Relaxed structures from a DFT study of an adatom of H on free-standing monolayer GaTe

They can include metastable forms and reference structures, such as a clean host or a free molecule. Learned potentials proposed many of the starting structures, and made any amorphous part.

A slab (Ga72HTe72, net moment 1 μB), relaxed in rev-vdW-DF2:
145
Lattice="24.6431 0 0 -12.3216 21.3416 0 0 0 21" pbc="T T F"
Te 4.104 2.373 7.448
Te 8.209 2.372 7.44
Te 12.316 2.373 7.427
Te 16.426 2.373 7.422
Te 20.537 2.421 7.376
Te -2.048 5.929 7.44
Te 2.053 5.923 7.449
Te 6.158 5.928 7.444
Te 10.264 5.93 7.435
Te 14.371 5.932 7.426
Te 18.477 5.94 7.426
Te -4.106 9.488 7.437
Te 0.003 9.485 7.444
Te 4.107 9.485 7.448
Te 8.213 9.487 7.444
Te 12.319 9.489 7.439
Te 16.426 9.493 7.432
Te -6.163 13.046 7.443
Te -2.053 13.042 7.441
Te 2.055 13.04 7.444
Te 6.165 13.046 7.449
Te 10.265 13.044 7.447
Te 14.374 13.048 7.442
Te -4.112 16.599 7.443
Te -0.002 16.597 7.437
Te 4.109 16.594 7.441
Te 6.118 20.13 7.376
Te -6.167 20.154 7.443
Te -2.062 20.154 7.432
Te 2.04 20.154 7.426
Te 10.26 20.16 7.45
Te 0.002 2.354 7.484
Te -8.222 16.604 7.458
Te 8.231 16.607 7.484
Te 12.309 16.613 7.493
Te -10.286 20.16 7.493
Ga 20.48 0.032 8.64
Ga 4.113 0.006 8.734
Ga 8.211 -0.001 8.715
Ga 12.314 0.001 8.707
Ga 2.059 3.558 8.737
Ga 6.16 3.558 8.723
Ga 10.267 3.558 8.711
Ga 14.372 3.559 8.7
Ga 18.485 3.563 8.691
Ga 22.576 3.559 8.718
Ga -4.109 7.114 8.71
Ga 0 7.115 8.725
Ga 4.106 7.113 8.724
Ga 8.213 7.114 8.719
Ga 12.32 7.114 8.711
Ga 16.424 7.12 8.706
Ga -6.162 10.671 8.714
Ga -2.053 10.671 8.719
Ga 2.053 10.671 8.724
Ga 6.161 10.672 8.724
Ga 10.267 10.671 8.722
Ga 14.374 10.673 8.715
Ga -8.216 14.227 8.726
Ga -4.107 14.227 8.72
Ga 0 14.227 8.719
Ga 4.107 14.227 8.725
Ga 8.217 14.223 8.737
Ga 12.319 14.219 8.733
Ga -6.161 17.786 8.727
Ga -2.054 17.786 8.715
Ga 2.053 17.786 8.71
Ga 6.152 17.795 8.719
Ga 4.103 21.337 8.691
Ga -10.265 17.783 8.755
Ga 10.262 17.82 8.768
Ga 12.289 21.33 8.768
Ga 16.429 -0.001 11.15
Ga 20.505 0.017 11.122
Ga 18.484 3.557 11.15
Ga 0.046 -0.001 11.231
Ga 4.137 0.004 11.189
Ga 8.224 0 11.172
Ga 12.32 0.001 11.163
Ga 2.063 3.562 11.193
Ga 6.164 3.559 11.18
Ga 10.27 3.558 11.168
Ga 14.372 3.559 11.157
Ga 22.568 3.553 11.176
Ga -0.001 7.112 11.182
Ga 4.107 7.114 11.182
Ga 8.215 7.114 11.176
Ga 12.321 7.111 11.168
Ga 16.427 7.115 11.163
Ga 20.533 7.112 11.168
Ga -6.16 10.667 11.171
Ga -2.053 10.669 11.175
Ga 2.053 10.671 11.181
Ga 6.161 10.671 11.181
Ga 10.268 10.667 11.179
Ga 14.38 10.662 11.171
Ga -8.21 14.22 11.184
Ga -4.103 14.225 11.176
Ga 0.002 14.228 11.175
Ga 4.108 14.23 11.182
Ga 8.216 14.217 11.193
Ga 12.333 14.198 11.188
Ga 10.293 17.745 11.231
Ga -10.251 17.775 11.21
Ga -6.152 17.784 11.184
Ga -2.05 17.786 11.172
Ga 2.054 17.788 11.168
Ga 6.153 17.805 11.177
Te 8.22 2.371 12.45
Te 12.324 2.372 12.441
Te 16.429 2.371 12.424
Te 10.27 5.927 12.449
Te 14.376 5.925 12.441
Te 18.477 5.925 12.436
Te -4.107 9.481 12.449
Te 12.324 9.48 12.449
Te 16.431 9.48 12.45
Te 0.004 16.601 12.449
Te -2.048 20.157 12.45
Te 2.053 20.162 12.436
Te -0.006 2.386 12.463
Te 4.117 2.375 12.47
Te 20.518 2.374 12.452
Te -2.06 5.926 12.451
Te 2.055 5.933 12.466
Te 6.163 5.929 12.457
Te -0.001 9.485 12.457
Te 4.107 9.485 12.458
Te 8.215 9.483 12.456
Te -6.154 13.035 12.455
Te -2.051 13.04 12.454
Te 2.053 13.043 12.457
Te 6.158 13.039 12.466
Te 10.27 13.032 12.469
Te 14.388 13.021 12.463
Te -8.195 16.587 12.473
Te -4.098 16.597 12.455
Te 4.106 16.605 12.452
Te 8.2 16.597 12.464
Te 12.35 16.554 12.484
Te -10.217 20.153 12.484
Te -6.137 20.155 12.464
Te 6.149 20.17 12.453
Te 10.425 20.066 12.661
H 11.704 19.33 13.624

A slab (Ga72HTe72, charge -1), relaxed in rev-vdW-DF2:
145
Lattice="24.6431 0 0 -12.3216 21.3416 0 0 0 21" pbc="T T F"
Te 4.11 2.423 7.395
Te -6.115 20.132 7.395
Te 8.212 2.37 7.471
Te 12.329 2.374 7.473
Te 16.44 2.372 7.495
Te 20.549 2.371 7.511
Te -2.047 5.915 7.51
Te 2.048 5.918 7.498
Te 6.17 5.941 7.476
Te 10.274 5.934 7.474
Te 14.383 5.933 7.487
Te 18.491 5.927 7.503
Te -4.106 9.486 7.508
Te -0.002 9.483 7.501
Te 4.107 9.488 7.491
Te 8.221 9.5 7.48
Te 12.328 9.495 7.496
Te 16.432 9.493 7.503
Te -2.057 13.042 7.501
Te 2.055 13.043 7.498
Te 6.168 13.049 7.502
Te -6.17 13.055 7.511
Te 10.274 13.057 7.504
Te 14.381 13.054 7.511
Te -4.119 16.6 7.498
Te 0.002 16.597 7.49
Te 4.117 16.601 7.502
Te 8.235 16.611 7.543
Te -2.038 20.158 7.476
Te 2.07 20.154 7.479
Te 6.177 20.154 7.503
Te 0.01 2.332 7.586
Te -8.244 16.627 7.587
Te 12.344 16.632 7.59
Te -10.223 20.182 7.551
Te 10.308 20.158 7.59
Ga 6.136 3.55 8.733
Ga 10.263 3.554 8.743
Ga -4.125 21.324 8.733
Ga 12.331 -0.002 8.752
Ga 20.544 0.003 8.808
Ga 4.238 0.076 8.846
Ga -2.047 3.549 8.809
Ga 2.104 3.54 8.783
Ga 14.376 3.557 8.758
Ga 18.494 3.553 8.778
Ga -4.097 7.109 8.78
Ga 0.009 7.108 8.782
Ga 4.109 7.106 8.758
Ga 8.217 7.123 8.752
Ga 12.322 7.115 8.759
Ga 16.434 7.117 8.771
Ga -6.16 10.682 8.781
Ga -2.049 10.674 8.778
Ga 2.055 10.669 8.771
Ga 6.164 10.67 8.765
Ga 10.269 10.681 8.767
Ga 14.377 10.684 8.779
Ga -8.218 14.238 8.81
Ga -4.108 14.239 8.782
Ga -0.001 14.23 8.771
Ga 4.109 14.229 8.775
Ga 8.221 14.228 8.792
Ga 12.328 14.233 8.809
Ga -6.151 17.837 8.783
Ga -2.06 17.791 8.758
Ga 2.055 17.788 8.764
Ga 6.164 17.79 8.791
Ga 4.117 21.337 8.766
Ga 10.277 17.789 8.859
Ga -10.265 17.867 8.885
Ga -12.248 21.303 8.885
Ga 2.113 3.532 11.245
Ga 6.123 3.527 11.195
Ga 10.258 3.551 11.199
Ga 14.37 3.556 11.215
Ga 18.489 3.554 11.235
Ga -4.099 7.111 11.238
Ga 0.01 7.105 11.239
Ga 4.111 7.101 11.216
Ga 8.209 7.114 11.209
Ga 12.319 7.11 11.215
Ga 16.432 7.116 11.228
Ga -6.159 10.68 11.238
Ga -2.05 10.673 11.235
Ga 2.054 10.666 11.228
Ga 6.159 10.661 11.223
Ga 10.26 10.664 11.223
Ga 14.375 10.679 11.236
Ga -4.11 14.241 11.239
Ga -0.004 14.231 11.228
Ga 4.104 14.226 11.233
Ga 8.208 14.213 11.249
Ga -6.153 17.849 11.245
Ga -2.062 17.794 11.216
Ga 2.045 17.788 11.222
Ga 6.146 17.786 11.248
Ga -4.151 21.324 11.194
Ga -0.002 21.337 11.208
Ga 4.097 21.338 11.222
Ga -2.051 3.553 11.264
Ga -8.217 14.233 11.265
Ga 12.307 14.225 11.266
Ga 10.249 17.773 11.319
Ga -8.447 21.207 11.329
Ga 8.204 21.331 11.265
Ga 14.32 17.776 11.355
Ga 12.286 21.298 11.355
Te 0.019 2.386 12.524
Te 4.136 2.372 12.534
Te 8.207 2.367 12.456
Te 12.315 2.372 12.482
Te 16.421 2.372 12.495
Te 20.526 2.376 12.533
Te -2.052 5.934 12.526
Te 2.064 5.924 12.504
Te 6.17 5.914 12.47
Te 10.266 5.922 12.482
Te 14.373 5.927 12.494
Te 18.482 5.929 12.507
Te -4.106 9.486 12.508
Te 0.002 9.486 12.509
Te 4.108 9.475 12.496
Te 8.213 9.478 12.499
Te 12.318 9.478 12.496
Te 16.429 9.484 12.507
Te -6.155 13.041 12.526
Te -2.052 13.044 12.509
Te 2.049 13.039 12.503
Te 6.148 13.025 12.51
Te 10.253 13.011 12.522
Te 14.374 13.031 12.535
Te -8.192 16.609 12.524
Te -4.106 16.611 12.504
Te -0.008 16.605 12.495
Te 4.087 16.597 12.509
Te 8.172 16.574 12.542
Te -6.146 20.181 12.534
Te -2.061 20.171 12.47
Te 2.047 20.158 12.499
Te 6.127 20.159 12.521
Te 12.267 16.542 12.608
Te 10.19 20.138 12.606
Te -10.562 19.987 12.889
H 12.623 19.146 13.605
